Relaxed structures: P63/mmc Ti(10-10) on P4/nmm BaZrN2(001)

4 cells of Ti(10-10) on 3 of BaZrN2(001), with [1-210] along [110]; the film is strained by +0.5% and −4.8% in the plane and +2.5% along its normal. The learned potential PET-MAD placed the film on the substrate, for up to three pairs of terminations. DFT then relaxed up to 6 Å on each side of the interface, with the rest of the substrate held and the rest of the film rigid, and the same atoms of each slab alone.

The interface (Ba18N36Ti40Zr18), relaxed in r2SCAN+rVV10:
112
Lattice="4.1627 4.1627 0 -8.3253 4.1627 0 0 0 50.4" pbc="T T F"
Ba -4.155 2.078 7.144
Ba 0.008 2.078 7.144
Ba -4.155 6.241 7.144
N -6.248 4.157 7.492
N -2.086 4.157 7.492
N 2.077 4.157 7.492
Zr -6.243 4.161 9.468
Zr -2.081 4.161 9.468
Zr 2.082 4.161 9.468
N -2.082 2.079 10.204
N -4.16 4.159 10.202
N 0.002 4.159 10.202
N -6.244 6.242 10.204
N -2.082 6.242 10.204
N -4.16 8.322 10.202
Zr -4.163 2.081 10.925
Zr 0 2.081 10.925
Zr -4.163 6.244 10.925
N -4.163 2.081 12.915
N 0 2.081 12.915
N -4.163 6.244 12.915
Ba -6.244 4.163 13.097
Ba -2.081 4.163 13.097
Ba 2.081 4.163 13.097
Ba -4.163 2.081 15.642
Ba 0 2.081 15.642
Ba -4.163 6.244 15.642
N -6.244 4.163 15.825
N -2.081 4.163 15.825
N 2.081 4.163 15.825
Zr -6.244 4.163 17.817
Zr -2.081 4.163 17.817
Zr 2.081 4.163 17.817
N 0 0 18.551
N -2.081 2.081 18.551
N 2.081 2.081 18.551
N -4.163 4.163 18.551
N 0 4.163 18.551
N -2.081 6.244 18.551
Zr -4.163 2.081 19.285
Zr 0 2.081 19.285
Zr -4.163 6.244 19.285
N -4.163 2.081 21.276
N 0 2.081 21.276
N -4.163 6.244 21.276
Ba -6.244 4.163 21.459
Ba -2.081 4.163 21.459
Ba 2.081 4.163 21.459
Ba -4.163 2.081 24.004
Ba 0 2.081 24.004
Ba -4.163 6.244 24.004
N -6.244 4.163 24.187
N -2.081 4.163 24.187
N 2.081 4.163 24.187
Zr -6.244 4.164 26.18
Zr -2.087 4.169 26.169
Zr 2.086 4.16 26.169
N 0.001 0.004 26.931
N -2.082 2.083 26.866
N 2.079 2.082 26.927
N -4.165 4.161 26.934
N -0.001 4.165 26.866
N -2.08 6.247 26.931
Zr -0.023 2.107 27.631
Zr -4.163 6.247 27.643
Zr 0.022 6.223 27.634
N -0.081 2.164 29.65
Ba -6.241 4.166 29.735
N 0.076 6.167 29.655
N -4.164 6.251 29.679
Ba 2.176 4.074 29.787
Ba -2.18 4.264 29.797
Ti -0.454 2.541 31.53
Ti 0.454 5.791 31.538
Ti -4.176 6.26 31.677
Ti -6.24 4.216 32.467
Ti -3.674 3.842 33.145
Ti -0.472 0.359 33.159
Ti 1.732 2.614 33.152
Ti -1.757 5.807 33.156
Ti -2.086 2.106 34.182
Ti -0.016 4.2 34.184
Ti -5.133 5.312 34.825
Ti -3.2 7.245 34.852
Ti 0.455 1.66 35.532
Ti -4.629 2.577 35.537
Ti 2.499 3.772 35.634
Ti -2.511 4.617 35.63
Ti -1.049 3.155 37.25
Ti -6.252 4.195 37.25
Ti 1.032 5.236 37.25
Ti -4.171 6.277 37.25
Ti -0.527 0.554 38.227
Ti 1.554 2.635 38.227
Ti -3.649 3.676 38.227
Ti -1.568 5.757 38.227
Ti -2.095 2.112 39.831
Ti -0.014 4.193 39.831
Ti -5.217 5.234 39.831
Ti -3.135 7.315 39.831
Ti 0.507 1.593 40.808
Ti -4.696 2.633 40.808
Ti 2.589 3.674 40.808
Ti -2.615 4.715 40.808
Ti -1.067 3.135 42.371
Ti -6.271 4.175 42.371
Ti 1.014 5.216 42.371
Ti -4.189 6.257 42.371
Ti -0.544 0.541 43.301
Ti 1.537 2.622 43.301
Ti -3.666 3.663 43.301
Ti -1.585 5.744 43.301

The strained slab of P63/mmc Ti(10-10) alone (Ti40), relaxed in r2SCAN+rVV10:
40
Lattice="4.1627 4.1627 0 -8.3253 4.1627 0 0 0 25.6" pbc="T T F"
Ti -1.133 3.096 7.192
Ti -6.319 4.152 7.204
Ti 0.963 5.187 7.206
Ti -4.258 6.211 7.193
Ti -0.634 0.463 8.1
Ti 1.439 2.55 8.095
Ti -3.756 3.59 8.09
Ti -1.683 5.668 8.105
Ti -2.087 2.139 9.723
Ti -0.009 4.216 9.725
Ti -5.21 5.261 9.724
Ti -3.131 7.339 9.727
Ti 0.498 1.599 10.675
Ti -4.707 2.64 10.671
Ti 2.576 3.683 10.674
Ti -2.625 4.722 10.678
Ti -1.054 3.171 12.311
Ti -6.258 4.212 12.311
Ti 1.027 5.252 12.311
Ti -4.176 6.293 12.311
Ti -0.532 0.57 13.288
Ti 1.549 2.652 13.288
Ti -3.654 3.692 13.288
Ti -1.573 5.774 13.288
Ti -2.1 2.129 14.892
Ti -0.019 4.21 14.892
Ti -5.222 5.251 14.892
Ti -3.141 7.332 14.892
Ti 0.502 1.609 15.868
Ti -4.701 2.65 15.868
Ti 2.584 3.69 15.868
Ti -2.62 4.731 15.868
Ti -1.072 3.151 17.432
Ti -6.276 4.192 17.432
Ti 1.009 5.232 17.432
Ti -4.194 6.273 17.432
Ti -0.55 0.557 18.362
Ti 1.532 2.639 18.362
Ti -3.672 3.679 18.362
Ti -1.59 5.761 18.362
